Relaxed structures from a DFT study of these cases:
- a single Ru adatom on bare TiC(100)
- a 2-atom Ru cluster on bare TiC(100)
- a 3-atom Ru cluster on bare TiC(100)
- a 4-atom Ru cluster on bare TiC(100)
- a 5-atom Ru cluster on bare TiC(100)
- a 6-atom Ru cluster on bare TiC(100)

They can include metastable forms and reference structures, such as a clean host or a free molecule. Learned potentials proposed many of the starting structures, and made any amorphous part.

A slab (C52Ru3Ti52, net moment 3.4 μB), relaxed in r2SCAN+rVV10 with the first 52 atoms held:
107
Lattice="11.0156 0 0 0 11.0156 0 0 0 25" pbc="T T F"
C 0 0 2
Ti 2.118 0.424 2
C 4.237 0.847 2
Ti 6.355 1.271 2
C 8.474 1.695 2
Ti 10.592 2.118 2
C 1.695 2.542 2
Ti 3.813 2.966 2
C 5.932 3.389 2
Ti 8.05 3.813 2
C 10.168 4.237 2
Ti 1.271 4.66 2
C 3.389 5.084 2
Ti 5.508 5.508 2
C 7.626 5.932 2
Ti 9.745 6.355 2
C 0.847 6.779 2
Ti 2.966 7.202 2
C 5.084 7.626 2
Ti 7.202 8.05 2
C 9.321 8.474 2
Ti 0.424 8.897 2
C 2.542 9.321 2
Ti 4.66 9.745 2
C 6.779 10.168 2
Ti 8.897 10.592 2
Ti 0 0 4.16
C 2.118 0.424 4.16
Ti 4.237 0.847 4.16
C 6.355 1.271 4.16
Ti 8.474 1.695 4.16
C 10.592 2.118 4.16
Ti 1.695 2.542 4.16
C 3.813 2.966 4.16
Ti 5.932 3.389 4.16
C 8.05 3.813 4.16
Ti 10.168 4.237 4.16
C 1.271 4.66 4.16
Ti 3.389 5.084 4.16
C 5.508 5.508 4.16
Ti 7.626 5.932 4.16
C 9.745 6.355 4.16
Ti 0.847 6.779 4.16
C 2.966 7.202 4.16
Ti 5.084 7.626 4.16
C 7.202 8.05 4.16
Ti 9.321 8.474 4.16
C 0.424 8.897 4.16
Ti 2.542 9.321 4.16
C 4.66 9.745 4.16
Ti 6.779 10.168 4.16
C 8.897 10.592 4.16
C 11.013 -0.001 6.315
Ti 2.115 0.425 6.278
C 4.241 0.84 6.31
Ti 6.361 1.266 6.282
C 8.476 1.694 6.315
Ti 10.591 2.12 6.293
C 1.692 2.539 6.328
Ti 3.816 2.958 6.283
C 5.938 3.389 6.329
Ti 8.046 3.814 6.294
C 10.171 4.237 6.337
Ti 1.27 4.662 6.3
C 3.391 5.075 6.291
Ti 5.508 5.51 6.299
C 7.623 5.932 6.337
Ti 9.746 6.356 6.294
C 0.836 6.777 6.335
Ti 2.967 7.194 6.317
C 5.093 7.627 6.332
Ti 7.202 8.053 6.294
C 9.32 8.478 6.317
Ti 0.416 8.902 6.286
C 2.54 9.326 6.324
Ti 4.665 9.751 6.285
C 6.78 10.172 6.315
Ti 8.897 10.595 6.285
Ti 10.998 0.001 8.391
Ti 4.248 0.842 8.385
Ti 8.48 1.682 8.39
Ti 1.694 2.47 8.397
Ti 5.959 3.318 8.398
Ti 10.122 4.214 8.413
Ti 3.41 4.982 8.385
Ti 7.672 5.944 8.413
Ti 0.766 6.834 8.431
Ti 5.141 7.706 8.428
Ti 9.304 8.498 8.391
Ti 2.526 9.396 8.38
Ti 6.794 10.187 8.392
C 2.114 0.427 8.495
C 6.363 1.274 8.498
C 10.588 2.111 8.508
C 3.826 2.918 8.486
C 8.064 3.809 8.512
C 9.719 6.371 8.503
C 2.951 7.26 8.462
C 7.21 8.075 8.499
C 0.403 8.909 8.514
C 4.676 9.758 8.516
C 8.898 10.602 8.501
C 1.261 4.649 8.611
C 5.522 5.501 8.612
Ru 2.994 7.081 10.336
Ru 1.863 4.992 10.393
Ru 4.838 5.584 10.394

A slab (C52Ru3Ti52, net moment 3.6 μB), relaxed in r2SCAN+rVV10 with the first 52 atoms held:
107
Lattice="11.0156 0 0 0 11.0156 0 0 0 25" pbc="T T F"
C 0 0 2
Ti 2.118 0.424 2
C 4.237 0.847 2
Ti 6.355 1.271 2
C 8.474 1.695 2
Ti 10.592 2.118 2
C 1.695 2.542 2
Ti 3.813 2.966 2
C 5.932 3.389 2
Ti 8.05 3.813 2
C 10.168 4.237 2
Ti 1.271 4.66 2
C 3.389 5.084 2
Ti 5.508 5.508 2
C 7.626 5.932 2
Ti 9.745 6.355 2
C 0.847 6.779 2
Ti 2.966 7.202 2
C 5.084 7.626 2
Ti 7.202 8.05 2
C 9.321 8.474 2
Ti 0.424 8.897 2
C 2.542 9.321 2
Ti 4.66 9.745 2
C 6.779 10.168 2
Ti 8.897 10.592 2
Ti 0 0 4.16
C 2.118 0.424 4.16
Ti 4.237 0.847 4.16
C 6.355 1.271 4.16
Ti 8.474 1.695 4.16
C 10.592 2.118 4.16
Ti 1.695 2.542 4.16
C 3.813 2.966 4.16
Ti 5.932 3.389 4.16
C 8.05 3.813 4.16
Ti 10.168 4.237 4.16
C 1.271 4.66 4.16
Ti 3.389 5.084 4.16
C 5.508 5.508 4.16
Ti 7.626 5.932 4.16
C 9.745 6.355 4.16
Ti 0.847 6.779 4.16
C 2.966 7.202 4.16
Ti 5.084 7.626 4.16
C 7.202 8.05 4.16
Ti 9.321 8.474 4.16
C 0.424 8.897 4.16
Ti 2.542 9.321 4.16
C 4.66 9.745 4.16
Ti 6.779 10.168 4.16
C 8.897 10.592 4.16
C 11.009 0.001 6.329
Ti 2.116 0.432 6.286
C 4.239 0.852 6.328
Ti 6.357 1.269 6.294
C 8.472 1.695 6.315
Ti 10.586 2.123 6.283
C 1.69 2.55 6.311
Ti 3.816 2.964 6.279
C 5.935 3.39 6.315
Ti 8.049 3.809 6.286
C 10.167 4.233 6.315
Ti 1.266 4.654 6.287
C 3.391 5.08 6.324
Ti 5.515 5.503 6.288
C 7.627 5.928 6.317
Ti 9.744 6.352 6.293
C 0.838 6.778 6.331
Ti 2.964 7.211 6.319
C 5.096 7.628 6.333
Ti 7.202 8.048 6.293
C 9.324 8.473 6.336
Ti 0.424 8.894 6.303
C 2.54 9.331 6.295
Ti 4.663 9.742 6.305
C 6.777 10.169 6.337
Ti 8.901 10.591 6.295
Ti 10.99 0.071 8.4
Ti 4.236 0.918 8.398
Ti 8.467 1.708 8.391
Ti 1.683 2.548 8.384
Ti 5.949 3.389 8.391
Ti 10.153 4.219 8.393
Ti 3.405 5.012 8.382
Ti 7.643 5.909 8.391
Ti 0.79 6.702 8.428
Ti 5.166 7.576 8.431
Ti 9.276 8.461 8.412
Ti 2.522 9.424 8.392
Ti 6.825 10.192 8.413
C 2.106 0.474 8.482
C 6.359 1.279 8.509
C 10.584 2.115 8.498
C 3.818 2.963 8.495
C 8.051 3.802 8.499
C 1.256 4.646 8.513
C 5.529 5.495 8.514
C 9.736 6.329 8.499
C 2.979 7.146 8.46
C 7.228 8.033 8.504
C 8.884 10.595 8.509
C 0.409 8.903 8.597
C 4.672 9.756 8.594
Ru 2.941 7.333 10.339
Ru 1.071 8.79 10.389
Ru 4.111 9.393 10.388

A slab (C52Ru3Ti52, net moment 3.6 μB), relaxed in r2SCAN+rVV10 with the first 52 atoms held:
107
Lattice="11.0156 0 0 0 11.0156 0 0 0 25" pbc="T T F"
C 0 0 2
Ti 2.118 0.424 2
C 4.237 0.847 2
Ti 6.355 1.271 2
C 8.474 1.695 2
Ti 10.592 2.118 2
C 1.695 2.542 2
Ti 3.813 2.966 2
C 5.932 3.389 2
Ti 8.05 3.813 2
C 10.168 4.237 2
Ti 1.271 4.66 2
C 3.389 5.084 2
Ti 5.508 5.508 2
C 7.626 5.932 2
Ti 9.745 6.355 2
C 0.847 6.779 2
Ti 2.966 7.202 2
C 5.084 7.626 2
Ti 7.202 8.05 2
C 9.321 8.474 2
Ti 0.424 8.897 2
C 2.542 9.321 2
Ti 4.66 9.745 2
C 6.779 10.168 2
Ti 8.897 10.592 2
Ti 0 0 4.16
C 2.118 0.424 4.16
Ti 4.237 0.847 4.16
C 6.355 1.271 4.16
Ti 8.474 1.695 4.16
C 10.592 2.118 4.16
Ti 1.695 2.542 4.16
C 3.813 2.966 4.16
Ti 5.932 3.389 4.16
C 8.05 3.813 4.16
Ti 10.168 4.237 4.16
C 1.271 4.66 4.16
Ti 3.389 5.084 4.16
C 5.508 5.508 4.16
Ti 7.626 5.932 4.16
C 9.745 6.355 4.16
Ti 0.847 6.779 4.16
C 2.966 7.202 4.16
Ti 5.084 7.626 4.16
C 7.202 8.05 4.16
Ti 9.321 8.474 4.16
C 0.424 8.897 4.16
Ti 2.542 9.321 4.16
C 4.66 9.745 4.16
Ti 6.779 10.168 4.16
C 8.897 10.592 4.16
Ti 2.125 0.419 6.287
C 4.229 0.843 6.31
Ti 6.347 1.269 6.285
C 8.464 1.693 6.293
Ti 10.584 2.117 6.318
C 1.698 2.544 6.324
Ti 3.814 2.969 6.279
C 5.927 3.392 6.327
Ti 8.052 3.816 6.305
C 10.166 4.249 6.333
Ti 1.276 4.668 6.288
C 3.389 5.087 6.315
Ti 5.51 5.509 6.295
C 7.626 5.929 6.337
Ti 9.747 6.355 6.294
C 0.852 6.78 6.317
Ti 2.97 7.202 6.286
C 5.084 7.624 6.314
Ti 7.204 8.054 6.296
C 9.321 8.477 6.337
Ti 0.427 8.897 6.294
C 2.546 9.32 6.315
Ti 4.655 9.739 6.283
C 6.778 10.162 6.329
Ti 8.9 10.592 6.303
C 0.001 11.007 6.331
Ti 4.231 0.835 8.384
Ti 8.37 1.675 8.389
Ti 1.768 2.558 8.382
Ti 5.86 3.388 8.398
Ti 10.22 4.319 8.432
Ti 3.39 5.102 8.391
Ti 7.603 5.977 8.414
Ti 0.87 6.796 8.392
Ti 5.071 7.619 8.391
Ti 9.333 8.429 8.413
Ti 2.56 9.306 8.393
Ti 6.708 10.142 8.4
Ti 0.078 10.958 8.429
C 2.133 0.408 8.514
C 6.304 1.258 8.483
C 10.649 2.131 8.461
C 3.815 2.971 8.495
C 1.284 4.683 8.514
C 5.5 5.512 8.509
C 9.762 6.381 8.504
C 2.977 7.204 8.499
C 7.2 8.036 8.51
C 0.451 8.889 8.499
C 4.664 9.736 8.498
C 8.038 3.823 8.597
C 8.89 10.578 8.6
Ru 10.465 2.094 10.341
Ru 8.998 0.233 10.389
Ru 8.398 3.251 10.389

A slab (C52Ru3Ti52, net moment 3.1 μB), relaxed in r2SCAN+rVV10 with the first 52 atoms held:
107
Lattice="11.0156 0 0 0 11.0156 0 0 0 25" pbc="T T F"
C 0 0 2
Ti 2.118 0.424 2
C 4.237 0.847 2
Ti 6.355 1.271 2
C 8.474 1.695 2
Ti 10.592 2.118 2
C 1.695 2.542 2
Ti 3.813 2.966 2
C 5.932 3.389 2
Ti 8.05 3.813 2
C 10.168 4.237 2
Ti 1.271 4.66 2
C 3.389 5.084 2
Ti 5.508 5.508 2
C 7.626 5.932 2
Ti 9.745 6.355 2
C 0.847 6.779 2
Ti 2.966 7.202 2
C 5.084 7.626 2
Ti 7.202 8.05 2
C 9.321 8.474 2
Ti 0.424 8.897 2
C 2.542 9.321 2
Ti 4.66 9.745 2
C 6.779 10.168 2
Ti 8.897 10.592 2
Ti 0 0 4.16
C 2.118 0.424 4.16
Ti 4.237 0.847 4.16
C 6.355 1.271 4.16
Ti 8.474 1.695 4.16
C 10.592 2.118 4.16
Ti 1.695 2.542 4.16
C 3.813 2.966 4.16
Ti 5.932 3.389 4.16
C 8.05 3.813 4.16
Ti 10.168 4.237 4.16
C 1.271 4.66 4.16
Ti 3.389 5.084 4.16
C 5.508 5.508 4.16
Ti 7.626 5.932 4.16
C 9.745 6.355 4.16
Ti 0.847 6.779 4.16
C 2.966 7.202 4.16
Ti 5.084 7.626 4.16
C 7.202 8.05 4.16
Ti 9.321 8.474 4.16
C 0.424 8.897 4.16
Ti 2.542 9.321 4.16
C 4.66 9.745 4.16
Ti 6.779 10.168 4.16
C 8.897 10.592 4.16
Ti 0.418 8.898 6.221
Ti 2.124 0.419 6.302
C 4.239 0.849 6.315
Ti 6.359 1.271 6.297
C 8.479 1.69 6.34
Ti 10.594 2.13 6.288
C 1.701 2.55 6.316
Ti 3.821 2.964 6.284
C 5.936 3.386 6.314
Ti 8.053 3.814 6.3
C 10.172 4.239 6.339
Ti 1.281 4.651 6.284
C 3.397 5.082 6.312
Ti 5.505 5.499 6.284
C 7.627 5.923 6.331
Ti 9.749 6.358 6.309
C 0.84 6.797 6.341
Ti 2.965 7.21 6.301
C 5.079 7.625 6.312
Ti 7.169 8.043 6.272
C 9.329 8.476 6.311
Ti 4.658 9.749 6.285
C 6.771 10.171 6.332
Ti 8.902 10.592 6.31
C 0.002 11 6.344
C 2.526 9.32 6.355
Ti 0.093 0.148 8.429
Ti 4.245 0.872 8.39
Ti 8.465 1.723 8.418
Ti 1.736 2.571 8.388
Ti 5.933 3.378 8.39
Ti 10.182 4.214 8.42
Ti 3.429 5.065 8.385
Ti 7.574 5.892 8.407
Ti 0.981 6.682 8.423
Ti 5.073 7.607 8.388
Ti 9.1 8.431 8.368
Ti 2.631 9.342 8.448
Ti 6.715 10.183 8.407
C 2.146 0.439 8.507
C 6.35 1.275 8.503
C 10.623 2.138 8.513
C 3.827 2.965 8.496
C 8.051 3.798 8.505
C 1.305 4.665 8.503
C 5.51 5.499 8.499
C 2.989 7.202 8.505
C 7.135 8.037 8.479
C 4.633 9.744 8.512
C 9.723 6.334 8.642
C 8.862 10.602 8.643
C 0.283 8.872 9.255
Ru 10.397 7.406 10.228
Ru 9.902 9.881 10.227
Ru 10.164 8.648 12.312

A slab (C52Ru3Ti52), relaxed in r2SCAN+rVV10 with the first 52 atoms held:
107
Lattice="11.0156 0 0 0 11.0156 0 0 0 25" pbc="T T F"
C 0 0 2
Ti 2.118 0.424 2
C 4.237 0.847 2
Ti 6.355 1.271 2
C 8.474 1.695 2
Ti 10.592 2.118 2
C 1.695 2.542 2
Ti 3.813 2.966 2
C 5.932 3.389 2
Ti 8.05 3.813 2
C 10.168 4.237 2
Ti 1.271 4.66 2
C 3.389 5.084 2
Ti 5.508 5.508 2
C 7.626 5.932 2
Ti 9.745 6.355 2
C 0.847 6.779 2
Ti 2.966 7.202 2
C 5.084 7.626 2
Ti 7.202 8.05 2
C 9.321 8.474 2
Ti 0.424 8.897 2
C 2.542 9.321 2
Ti 4.66 9.745 2
C 6.779 10.168 2
Ti 8.897 10.592 2
Ti 0 0 4.16
C 2.118 0.424 4.16
Ti 4.237 0.847 4.16
C 6.355 1.271 4.16
Ti 8.474 1.695 4.16
C 10.592 2.118 4.16
Ti 1.695 2.542 4.16
C 3.813 2.966 4.16
Ti 5.932 3.389 4.16
C 8.05 3.813 4.16
Ti 10.168 4.237 4.16
C 1.271 4.66 4.16
Ti 3.389 5.084 4.16
C 5.508 5.508 4.16
Ti 7.626 5.932 4.16
C 9.745 6.355 4.16
Ti 0.847 6.779 4.16
C 2.966 7.202 4.16
Ti 5.084 7.626 4.16
C 7.202 8.05 4.16
Ti 9.321 8.474 4.16
C 0.424 8.897 4.16
Ti 2.542 9.321 4.16
C 4.66 9.745 4.16
Ti 6.779 10.168 4.16
C 8.897 10.592 4.16
Ti 0.424 8.9 6.201
Ti 2.129 0.436 6.285
C 4.247 0.855 6.31
Ti 6.37 1.268 6.296
C 8.483 1.68 6.342
Ti 10.591 2.122 6.282
C 1.7 2.548 6.308
Ti 3.825 2.97 6.28
C 5.934 3.388 6.315
Ti 8.049 3.811 6.296
C 10.164 4.231 6.33
Ti 1.277 4.642 6.275
C 3.388 5.091 6.334
Ti 5.493 5.51 6.298
C 7.62 5.924 6.334
Ti 9.74 6.354 6.293
C 0.838 6.792 6.318
Ti 2.947 7.221 6.307
C 5.065 7.628 6.342
Ti 7.176 8.044 6.282
C 9.329 8.472 6.322
C 2.527 9.321 6.332
Ti 4.668 9.752 6.285
C 6.782 10.166 6.338
Ti 8.918 10.579 6.308
C 0.008 10.999 6.332
Ti 0.084 0.123 8.425
Ti 4.257 0.888 8.381
Ti 8.47 1.706 8.424
Ti 1.726 2.558 8.379
Ti 5.933 3.377 8.389
Ti 10.158 4.171 8.408
Ti 3.413 5.042 8.416
Ti 7.561 5.883 8.412
Ti 0.861 6.589 8.393
Ti 5.081 7.63 8.426
Ti 9.121 8.417 8.4
Ti 2.63 9.444 8.427
Ti 6.731 10.183 8.418
C 2.166 0.483 8.47
C 6.37 1.275 8.505
C 10.617 2.125 8.513
C 3.831 2.982 8.502
C 8.046 3.788 8.508
C 1.278 4.623 8.493
C 5.498 5.506 8.508
C 7.139 8.035 8.508
C 4.664 9.778 8.515
C 9.711 6.313 8.636
C 2.914 7.221 8.712
C 8.924 10.553 8.711
C 0.687 9.288 9.58
Ru 10.342 7.264 10.231
Ru 1.787 7.921 10.288
Ru 10.016 9.788 10.285

A slab (C52Ru3Ti52), relaxed in r2SCAN+rVV10 with the first 52 atoms held:
107
Lattice="11.0156 0 0 0 11.0156 0 0 0 25" pbc="T T F"
C 0 0 2
Ti 2.118 0.424 2
C 4.237 0.847 2
Ti 6.355 1.271 2
C 8.474 1.695 2
Ti 10.592 2.118 2
C 1.695 2.542 2
Ti 3.813 2.966 2
C 5.932 3.389 2
Ti 8.05 3.813 2
C 10.168 4.237 2
Ti 1.271 4.66 2
C 3.389 5.084 2
Ti 5.508 5.508 2
C 7.626 5.932 2
Ti 9.745 6.355 2
C 0.847 6.779 2
Ti 2.966 7.202 2
C 5.084 7.626 2
Ti 7.202 8.05 2
C 9.321 8.474 2
Ti 0.424 8.897 2
C 2.542 9.321 2
Ti 4.66 9.745 2
C 6.779 10.168 2
Ti 8.897 10.592 2
Ti 0 0 4.16
C 2.118 0.424 4.16
Ti 4.237 0.847 4.16
C 6.355 1.271 4.16
Ti 8.474 1.695 4.16
C 10.592 2.118 4.16
Ti 1.695 2.542 4.16
C 3.813 2.966 4.16
Ti 5.932 3.389 4.16
C 8.05 3.813 4.16
Ti 10.168 4.237 4.16
C 1.271 4.66 4.16
Ti 3.389 5.084 4.16
C 5.508 5.508 4.16
Ti 7.626 5.932 4.16
C 9.745 6.355 4.16
Ti 0.847 6.779 4.16
C 2.966 7.202 4.16
Ti 5.084 7.626 4.16
C 7.202 8.05 4.16
Ti 9.321 8.474 4.16
C 0.424 8.897 4.16
Ti 2.542 9.321 4.16
C 4.66 9.745 4.16
Ti 6.779 10.168 4.16
C 8.897 10.592 4.16
Ti 2.12 0.426 6.221
C 0.01 0.006 6.314
C 4.22 0.844 6.332
Ti 6.359 1.272 6.282
C 8.471 1.697 6.333
Ti 10.592 2.12 6.285
C 1.696 2.536 6.317
Ti 3.81 2.95 6.308
C 5.923 3.383 6.34
Ti 8.052 3.811 6.297
C 10.164 4.236 6.337
Ti 1.266 4.684 6.282
C 3.391 5.087 6.333
Ti 5.508 5.498 6.294
C 7.626 5.928 6.316
Ti 9.743 6.365 6.295
C 0.848 6.793 6.338
Ti 2.973 7.199 6.282
C 5.09 7.621 6.312
Ti 7.202 8.039 6.279
C 9.324 8.469 6.33
Ti 0.439 8.907 6.308
C 2.539 9.339 6.332
Ti 4.662 9.742 6.291
C 6.781 10.164 6.311
Ti 8.878 10.585 6.277
Ti 4.359 0.782 8.436
Ti 8.415 1.695 8.414
Ti 1.672 2.726 8.388
Ti 5.95 3.399 8.419
Ti 10.132 4.292 8.416
Ti 3.406 5.142 8.41
Ti 7.616 5.925 8.389
Ti 0.848 6.773 8.417
Ti 5.121 7.61 8.383
Ti 9.271 8.441 8.409
Ti 2.648 9.234 8.435
Ti 6.792 10.137 8.38
Ti 10.846 10.975 8.381
C 6.364 1.25 8.516
C 8.036 3.812 8.512
C 1.264 4.716 8.492
C 5.517 5.504 8.503
C 9.741 6.352 8.508
C 2.994 7.207 8.515
C 7.21 8.034 8.502
C 4.697 9.717 8.486
C 8.861 10.578 8.481
C 10.575 2.133 8.677
C 3.802 2.983 8.671
C 0.409 8.91 8.666
C 2.124 0.42 9.361
Ru 0.578 1.456 10.227
Ru 3.119 1.904 10.24
Ru 1.132 9.949 10.24

A slab (C52Ru3Ti52, net moment 2.8 μB), relaxed in RPBE with the first 52 atoms held:
107
Lattice="11.0156 0 0 0 11.0156 0 0 0 25" pbc="T T F"
C 0 0 2
Ti 2.118 0.424 2
C 4.237 0.847 2
Ti 6.355 1.271 2
C 8.474 1.695 2
Ti 10.592 2.118 2
C 1.695 2.542 2
Ti 3.813 2.966 2
C 5.932 3.389 2
Ti 8.05 3.813 2
C 10.168 4.237 2
Ti 1.271 4.66 2
C 3.389 5.084 2
Ti 5.508 5.508 2
C 7.626 5.932 2
Ti 9.745 6.355 2
C 0.847 6.779 2
Ti 2.966 7.202 2
C 5.084 7.626 2
Ti 7.202 8.05 2
C 9.321 8.474 2
Ti 0.424 8.897 2
C 2.542 9.321 2
Ti 4.66 9.745 2
C 6.779 10.168 2
Ti 8.897 10.592 2
Ti 0 0 4.16
C 2.118 0.424 4.16
Ti 4.237 0.847 4.16
C 6.355 1.271 4.16
Ti 8.474 1.695 4.16
C 10.592 2.118 4.16
Ti 1.695 2.542 4.16
C 3.813 2.966 4.16
Ti 5.932 3.389 4.16
C 8.05 3.813 4.16
Ti 10.168 4.237 4.16
C 1.271 4.66 4.16
Ti 3.389 5.084 4.16
C 5.508 5.508 4.16
Ti 7.626 5.932 4.16
C 9.745 6.355 4.16
Ti 0.847 6.779 4.16
C 2.966 7.202 4.16
Ti 5.084 7.626 4.16
C 7.202 8.05 4.16
Ti 9.321 8.474 4.16
C 0.424 8.897 4.16
Ti 2.542 9.321 4.16
C 4.66 9.745 4.16
Ti 6.779 10.168 4.16
C 8.897 10.592 4.16
Ti 2.123 0.42 6.313
C 4.23 0.843 6.338
Ti 6.348 1.269 6.312
C 8.465 1.693 6.327
Ti 10.583 2.117 6.346
Ti 3.814 2.968 6.305
Ti 8.051 3.816 6.329
Ti 1.275 4.667 6.314
C 3.389 5.088 6.343
Ti 5.51 5.51 6.32
Ti 9.746 6.355 6.32
C 0.852 6.78 6.344
Ti 2.97 7.201 6.312
C 5.085 7.624 6.342
Ti 7.204 8.053 6.321
Ti 0.427 8.897 6.32
C 2.546 9.32 6.342
Ti 4.656 9.739 6.309
Ti 8.899 10.592 6.327
C 1.697 2.543 6.354
C 5.928 3.392 6.356
C 10.166 4.248 6.364
C 7.625 5.93 6.366
C 9.321 8.477 6.366
C 6.778 10.163 6.357
C 0.001 11.008 6.362
Ti 4.229 0.834 8.436
Ti 8.373 1.676 8.449
Ti 1.769 2.557 8.437
Ti 3.391 5.102 8.443
Ti 0.872 6.795 8.442
Ti 5.071 7.62 8.443
Ti 2.561 9.304 8.443
C 10.636 2.129 8.54
Ti 5.86 3.388 8.45
Ti 10.22 4.323 8.487
Ti 7.603 5.98 8.469
Ti 9.335 8.429 8.466
Ti 6.707 10.142 8.452
Ti 0.079 10.955 8.485
C 2.131 0.409 8.587
C 6.304 1.259 8.557
C 3.812 2.971 8.563
C 1.283 4.681 8.587
C 5.5 5.511 8.584
C 9.761 6.383 8.573
C 2.976 7.203 8.57
C 7.199 8.038 8.585
C 0.451 8.887 8.568
C 4.662 9.735 8.568
C 8.037 3.826 8.686
C 8.89 10.576 8.689
Ru 10.431 2.089 10.422
Ru 8.962 0.204 10.491
Ru 8.351 3.267 10.49

A slab (C52Ru3Ti52, net moment 0.6 μB), relaxed in PBEsol with the first 52 atoms held:
107
Lattice="11.0156 0 0 0 11.0156 0 0 0 25" pbc="T T F"
C 0 0 2
Ti 2.118 0.424 2
C 4.237 0.847 2
Ti 6.355 1.271 2
C 8.474 1.695 2
Ti 10.592 2.118 2
C 1.695 2.542 2
Ti 3.813 2.966 2
C 5.932 3.389 2
Ti 8.05 3.813 2
C 10.168 4.237 2
Ti 1.271 4.66 2
C 3.389 5.084 2
Ti 5.508 5.508 2
C 7.626 5.932 2
Ti 9.745 6.355 2
C 0.847 6.779 2
Ti 2.966 7.202 2
C 5.084 7.626 2
Ti 7.202 8.05 2
C 9.321 8.474 2
Ti 0.424 8.897 2
C 2.542 9.321 2
Ti 4.66 9.745 2
C 6.779 10.168 2
Ti 8.897 10.592 2
Ti 0 0 4.16
C 2.118 0.424 4.16
Ti 4.237 0.847 4.16
C 6.355 1.271 4.16
Ti 8.474 1.695 4.16
C 10.592 2.118 4.16
Ti 1.695 2.542 4.16
C 3.813 2.966 4.16
Ti 5.932 3.389 4.16
C 8.05 3.813 4.16
Ti 10.168 4.237 4.16
C 1.271 4.66 4.16
Ti 3.389 5.084 4.16
C 5.508 5.508 4.16
Ti 7.626 5.932 4.16
C 9.745 6.355 4.16
Ti 0.847 6.779 4.16
C 2.966 7.202 4.16
Ti 5.084 7.626 4.16
C 7.202 8.05 4.16
Ti 9.321 8.474 4.16
C 0.424 8.897 4.16
Ti 2.542 9.321 4.16
C 4.66 9.745 4.16
Ti 6.779 10.168 4.16
C 8.897 10.592 4.16
Ti 2.12 0.421 6.271
C 4.23 0.844 6.288
Ti 6.343 1.269 6.264
C 8.461 1.693 6.284
Ti 10.584 2.117 6.291
C 1.694 2.543 6.307
Ti 3.81 2.968 6.262
C 5.922 3.391 6.302
Ti 8.052 3.819 6.286
C 10.17 4.248 6.304
Ti 1.274 4.663 6.272
C 3.391 5.087 6.291
Ti 5.508 5.51 6.272
C 7.625 5.935 6.306
Ti 9.75 6.356 6.269
C 0.855 6.779 6.288
Ti 2.971 7.2 6.265
C 5.086 7.624 6.29
Ti 7.202 8.053 6.27
C 9.325 8.475 6.304
Ti 0.432 8.895 6.268
C 2.548 9.319 6.288
Ti 4.656 9.74 6.262
C 6.774 10.162 6.301
Ti 8.901 10.59 6.284
C 0.005 11.009 6.302
Ti 4.229 0.834 8.346
Ti 0.878 6.796 8.344
Ti 5.075 7.622 8.348
Ti 2.564 9.303 8.346
Ti 8.348 1.671 8.37
C 10.621 2.127 8.438
Ti 1.764 2.556 8.364
Ti 5.861 3.388 8.357
Ti 10.22 4.332 8.393
Ti 3.391 5.101 8.35
Ti 7.609 5.989 8.364
Ti 9.346 8.426 8.359
Ti 6.711 10.145 8.356
Ti 0.082 10.945 8.39
C 2.132 0.407 8.477
C 6.299 1.259 8.458
C 3.807 2.97 8.458
C 8.028 3.831 8.491
C 1.286 4.681 8.476
C 5.504 5.513 8.48
C 9.767 6.391 8.455
C 2.98 7.202 8.46
C 7.202 8.042 8.477
C 0.463 8.881 8.454
C 4.663 9.735 8.459
C 8.884 10.571 8.492
Ru 9.103 0.015 10.287
Ru 10.257 2.055 10.253
Ru 8.407 3.496 10.286
